Relaxed structures from a DFT study of Mo((CH3)3CN)(N(CH3)2) adsorbed on Si-terminated Mo5Si3(110)

They can include metastable forms and reference structures, such as a clean host or a free molecule. Learned potentials proposed many of the starting structures, and made any amorphous part.

A slab (C6H15Mo31N2Si24), relaxed in rev-vdW-DF2 with the first 21 atoms held:
78
Lattice="10.0396 0 0 -0.743 10.012 0 0 0 25" pbc="T T F"
Si 9.141 0.834 6
Si 7.344 2.503 6
Si 5.547 4.172 6
Si 3.75 5.84 6
Si 1.953 7.509 6
Si 0.156 9.178 6
Mo 6.842 0.161 7.01
Mo 1.4 1.508 7.01
Mo 3.248 3.498 7.01
Mo 7.846 4.845 7.01
Mo -0.346 6.835 7.01
Mo 4.251 8.183 7.01
Si 4.121 0.834 7.129
Si 0.527 4.172 7.129
Si 6.973 7.509 7.129
Mo 8.93 2.409 8.058
Mo 5.758 2.597 8.058
Mo 5.335 5.746 8.058
Mo 2.164 5.935 8.058
Mo 1.741 9.083 8.058
Mo 8.61 9.272 8.058
Si 0.776 0.829 9.381
Si 7.475 0.808 9.421
Mo 3.244 1.653 9.412
Mo 1.419 3.338 9.395
Si 3.87 4.168 9.377
Si 7.224 4.169 9.388
Mo -0.352 4.997 9.434
Mo 7.887 6.662 9.386
Si 0.28 7.51 9.437
Si 3.618 7.517 9.43
Mo 6.075 8.336 9.43
Mo 4.265 10.011 9.45
Mo 8.906 2.438 10.729
Mo 5.772 2.59 10.736
Mo 5.318 5.71 10.753
Mo 2.132 5.946 10.752
Mo 1.769 9.065 10.793
Mo 8.644 9.273 10.759
Si 7.012 7.357 11.585
Mo 1.426 1.487 11.732
Mo 3.25 3.491 11.734
Si 0.609 4.092 11.726
Si 4.079 0.883 11.778
Mo 6.79 0.189 11.915
Mo 7.897 4.805 11.87
Mo -0.406 6.77 11.994
Mo 4.335 8.203 11.975
Si 9.225 0.932 12.784
Si 7.332 2.509 12.827
Si 5.525 4.146 12.784
Si 3.74 5.804 12.769
Si 1.966 7.504 12.818
Si 0.126 9.21 12.905
Mo 7.636 8.715 13.399
N 5.501 9.006 13.582
N 8.762 5.683 13.697
H 6.966 6.813 14.024
H 0.387 4.375 14.058
H 4.95 1.3 14.512
C 9.645 4.922 14.602
C 7.836 6.383 14.588
H 3.034 9.962 14.554
C 4.683 0.363 15.025
C 5.091 9.368 14.976
H 9.052 4.187 15.18
H 8.371 7.136 15.214
H 3.791 7.639 15.245
H 7.333 0.938 15.255
H 0.107 5.613 15.306
H 7.339 5.683 15.289
H 7.206 9.299 15.638
H 5.478 7.343 15.727
C 4.671 8.092 15.722
C 6.316 9.976 15.687
H 4.44 0.605 16.073
H 6.865 0.097 16.763
H 4.419 8.332 16.767

A slab (C6H15Mo31N2Si24), relaxed in rev-vdW-DF2 with the first 21 atoms held:
78
Lattice="10.0396 0 0 -0.743 10.012 0 0 0 25" pbc="T T F"
Si 9.141 0.834 6
Si 7.344 2.503 6
Si 5.547 4.172 6
Si 3.75 5.84 6
Si 1.953 7.509 6
Si 0.156 9.178 6
Mo 6.842 0.161 7.01
Mo 1.4 1.508 7.01
Mo 3.248 3.498 7.01
Mo 7.846 4.845 7.01
Mo -0.346 6.835 7.01
Mo 4.251 8.183 7.01
Si 4.121 0.834 7.129
Si 0.527 4.172 7.129
Si 6.973 7.509 7.129
Mo 8.93 2.409 8.058
Mo 5.758 2.597 8.058
Mo 5.335 5.746 8.058
Mo 2.164 5.935 8.058
Mo 1.741 9.083 8.058
Mo 8.61 9.272 8.058
Si 0.786 0.834 9.369
Si 7.466 0.812 9.435
Mo 3.241 1.657 9.43
Mo 1.407 3.349 9.42
Si 3.867 4.168 9.373
Si 7.224 4.176 9.416
Mo 7.864 6.679 9.434
Si 0.26 7.519 9.392
Si 3.625 7.505 9.375
Mo 6.068 8.345 9.386
Mo 5.008 0.023 9.463
Mo 9.665 4.992 9.45
Mo 8.914 2.444 10.741
Mo 5.776 2.566 10.728
Mo 5.312 5.713 10.745
Mo 2.099 5.93 10.718
Mo 1.774 9.073 10.73
Mo 8.636 9.316 10.72
Si 6.826 7.549 11.613
Mo 1.429 1.514 11.726
Mo 3.248 3.474 11.728
Si 4.126 0.841 11.847
Si 0.56 4.13 11.8
Mo -0.347 6.782 11.836
Mo 4.172 8.164 11.762
Mo 7.849 4.942 11.94
Mo 6.859 0.117 12.06
Si 9.269 0.903 12.82
Si 7.355 2.547 12.768
Si 5.503 4.15 12.751
Si 3.664 5.777 12.751
Si 1.937 7.48 12.818
Si 0.185 9.221 12.788
N 8.453 6.365 13.493
Mo 7.904 8.5 13.482
H 4.881 7.794 13.813
N 6.108 9.496 14.213
C 4.983 8.626 14.549
H 9.594 4.062 14.617
H 4.037 9.192 14.616
H 0.761 5.378 14.66
C 8.734 6.037 14.93
C -0.179 5.015 15.102
H 7.826 1.103 15.201
H 7.179 4.524 15.152
C 6.952 0.453 15.324
H 0.039 7.749 15.294
H 6.043 1.082 15.375
H 6.61 6.184 15.431
H 5.132 8.095 15.514
C 7.455 5.494 15.586
C 9.12 7.347 15.649
H 8.317 8.139 15.581
H -0.009 4.818 16.173
H 6.304 9.921 16.284
H 7.607 5.363 16.669
H 9.191 7.184 16.736

A slab (C6H15Mo31N2Si24), relaxed in rev-vdW-DF2 with the first 21 atoms held:
78
Lattice="10.0396 0 0 -0.743 10.012 0 0 0 25" pbc="T T F"
Si 9.141 0.834 6
Si 7.344 2.503 6
Si 5.547 4.172 6
Si 3.75 5.84 6
Si 1.953 7.509 6
Si 0.156 9.178 6
Mo 6.842 0.161 7.01
Mo 1.4 1.508 7.01
Mo 3.248 3.498 7.01
Mo 7.846 4.845 7.01
Mo -0.346 6.835 7.01
Mo 4.251 8.183 7.01
Si 4.121 0.834 7.129
Si 0.527 4.172 7.129
Si 6.973 7.509 7.129
Mo 8.93 2.409 8.058
Mo 5.758 2.597 8.058
Mo 5.335 5.746 8.058
Mo 2.164 5.935 8.058
Mo 1.741 9.083 8.058
Mo 8.61 9.272 8.058
Mo 4.99 0.018 9.425
Si 0.771 0.842 9.378
Si 7.465 0.843 9.372
Mo 3.237 1.663 9.427
Mo 1.403 3.356 9.409
Si 3.878 4.176 9.381
Si 7.219 4.195 9.408
Mo -0.358 5.009 9.444
Si 0.282 7.498 9.415
Si 3.618 7.494 9.391
Mo 6.077 8.35 9.381
Mo 7.856 6.691 9.479
Mo 8.922 2.424 10.742
Mo 5.775 2.592 10.726
Mo 5.342 5.733 10.744
Mo 1.749 9.094 10.735
Mo 8.624 9.27 10.744
Mo 2.12 5.941 10.777
Mo 6.808 0.201 11.722
Mo 1.419 1.525 11.734
Mo 3.232 3.532 11.738
Si 6.846 7.703 11.716
Mo 4.224 8.232 11.726
Si 4.112 0.866 11.84
Si 0.578 4.116 11.772
Mo 7.945 4.786 11.89
Mo -0.447 6.826 11.934
Si 9.146 0.835 12.765
Si 7.353 2.456 12.823
Si 5.508 4.107 12.753
Si 1.931 7.543 12.765
Si 0.158 9.223 12.764
Si 3.764 5.873 12.875
N 8.443 6.009 13.542
Mo 6.337 6.258 13.565
H 0.892 5.139 14.486
H -0.248 3.765 14.566
N 4.372 6.157 14.655
H 4.251 8.284 14.669
C 8.883 5.715 14.947
C 0.014 4.736 15.015
H 4.255 4.082 15.123
H 0.12 7.469 15.171
H 7.362 4.154 15.265
C 4.087 7.435 15.344
H 8.449 7.775 15.542
C 4.123 5.055 15.611
C 9.263 7.035 15.634
C 7.683 5.113 15.699
H 6.822 5.831 15.724
H 3.04 7.466 15.7
H 3.088 5.121 15.992
H 0.293 4.564 16.069
H 4.756 7.533 16.217
H 4.812 5.125 16.47
H 9.464 6.866 16.704
H 7.92 4.957 16.764

A slab (C6H15Mo31N2Si24), relaxed in rev-vdW-DF2 with the first 21 atoms held:
78
Lattice="10.0396 0 0 -0.743 10.012 0 0 0 25" pbc="T T F"
Si 9.141 0.834 6
Si 7.344 2.503 6
Si 5.547 4.172 6
Si 3.75 5.84 6
Si 1.953 7.509 6
Si 0.156 9.178 6
Mo 6.842 0.161 7.01
Mo 1.4 1.508 7.01
Mo 3.248 3.498 7.01
Mo 7.846 4.845 7.01
Mo -0.346 6.835 7.01
Mo 4.251 8.183 7.01
Si 4.121 0.834 7.129
Si 0.527 4.172 7.129
Si 6.973 7.509 7.129
Mo 8.93 2.409 8.058
Mo 5.758 2.597 8.058
Mo 5.335 5.746 8.058
Mo 2.164 5.935 8.058
Mo 1.741 9.083 8.058
Mo 8.61 9.272 8.058
Mo 4.994 0.022 9.428
Si 0.773 0.834 9.377
Si 7.476 0.837 9.389
Mo 3.234 1.655 9.429
Mo 1.403 3.35 9.414
Si 3.864 4.171 9.379
Si 7.232 4.17 9.423
Mo -0.37 4.997 9.447
Si 0.265 7.509 9.389
Si 3.612 7.506 9.374
Mo 6.07 8.341 9.393
Mo 7.855 6.678 9.466
Mo 5.755 2.591 10.736
Mo 5.334 5.729 10.741
Mo 2.12 5.935 10.742
Mo 1.743 9.075 10.731
Mo 8.624 9.256 10.708
Mo 8.911 2.448 10.767
Mo 6.806 0.165 11.736
Mo 1.391 1.505 11.732
Mo 3.241 3.486 11.738
Si 6.796 7.573 11.711
Mo 4.199 8.209 11.717
Si 4.103 0.841 11.842
Si 0.574 4.12 11.779
Mo -0.327 6.769 11.862
Mo 7.862 4.93 11.953
Si 9.153 0.821 12.811
Si 7.326 2.495 12.8
Si 5.514 4.171 12.768
Si 3.728 5.834 12.76
Si 1.973 7.511 12.8
Si 0.15 9.217 12.823
N 8.612 6.282 13.546
Mo 7.901 8.432 13.622
H 9.428 3.734 14.387
H 0.827 4.801 14.433
H 5.071 7.945 14.759
C -0.14 4.579 14.911
C 8.99 5.811 14.932
H 7.176 4.628 15.203
H 0.649 7.167 15.209
N 6.877 8.943 15.21
H 4.877 9.62 15.352
C 5.466 8.689 15.462
C 7.7 5.461 15.694
H 7.021 6.324 15.733
C -0.303 6.914 15.699
H 9.135 7.833 15.795
H 0.063 4.261 15.947
H 9.248 0.029 16.004
H 7.654 0.813 16.167
C 7.44 9.852 16.2
H 5.325 8.311 16.494
H 7.941 5.161 16.726
H -0.086 6.568 16.722
H 7.333 9.434 17.219

A slab (C6H15Mo31N2Si24), relaxed in rev-vdW-DF2 with the first 21 atoms held:
78
Lattice="10.0396 0 0 -0.743 10.012 0 0 0 25" pbc="T T F"
Si 9.141 0.834 6
Si 7.344 2.503 6
Si 5.547 4.172 6
Si 3.75 5.84 6
Si 1.953 7.509 6
Si 0.156 9.178 6
Mo 6.842 0.161 7.01
Mo 1.4 1.508 7.01
Mo 3.248 3.498 7.01
Mo 7.846 4.845 7.01
Mo -0.346 6.835 7.01
Mo 4.251 8.183 7.01
Si 4.121 0.834 7.129
Si 0.527 4.172 7.129
Si 6.973 7.509 7.129
Mo 8.93 2.409 8.058
Mo 5.758 2.597 8.058
Mo 5.335 5.746 8.058
Mo 2.164 5.935 8.058
Mo 1.741 9.083 8.058
Mo 8.61 9.272 8.058
Mo 5 0.007 9.44
Si 0.778 0.841 9.355
Si 7.472 0.795 9.42
Mo 3.238 1.657 9.419
Mo 1.407 3.353 9.427
Si 3.867 4.164 9.376
Si 7.212 4.179 9.376
Mo 7.869 6.688 9.417
Si 0.25 7.522 9.409
Si 3.626 7.494 9.362
Mo 6.083 8.335 9.435
Mo -0.358 5 9.464
Mo 8.938 2.446 10.709
Mo 5.773 2.514 10.71
Mo 5.326 5.709 10.74
Mo 2.096 5.936 10.719
Mo 1.766 9.098 10.72
Mo 8.663 9.347 10.754
Mo 1.454 1.559 11.696
Mo 3.257 3.522 11.733
Si 6.979 7.457 11.672
Mo 4.209 8.173 11.702
Si 4.107 0.852 11.84
Mo 7.836 4.807 11.769
Si 0.538 4.171 11.851
Mo -0.371 6.851 11.937
Mo 6.752 0.036 11.98
Si 7.362 2.484 12.757
Si 5.511 4.06 12.753
Si 3.735 5.828 12.756
Si 1.982 7.528 12.758
Si 0.288 9.335 12.85
Si 9.289 0.984 12.855
Mo 7.954 8.651 13.573
H 7.346 5.571 13.661
N 6.214 9.479 13.908
N 9.034 6.815 14.098
H 8.791 4.722 14.423
C 8.199 5.654 14.386
H 3.678 9.33 14.916
H 5.593 1.573 15.067
H 0.585 7.788 15.138
C -0.053 6.901 15.227
H 0.588 6 15.262
H 4.574 7.828 15.25
C 5.792 9.639 15.306
H 7.656 5.734 15.354
C 4.476 8.888 15.533
H 7.303 1.657 15.569
C 6.363 1.099 15.694
H 7.905 9.454 15.89
H 6.953 7.903 15.982
C 6.919 8.996 16.142
H 9.43 6.959 16.184
H 4.179 8.951 16.592
H 6.049 1.171 16.748
H 6.784 9.161 17.222
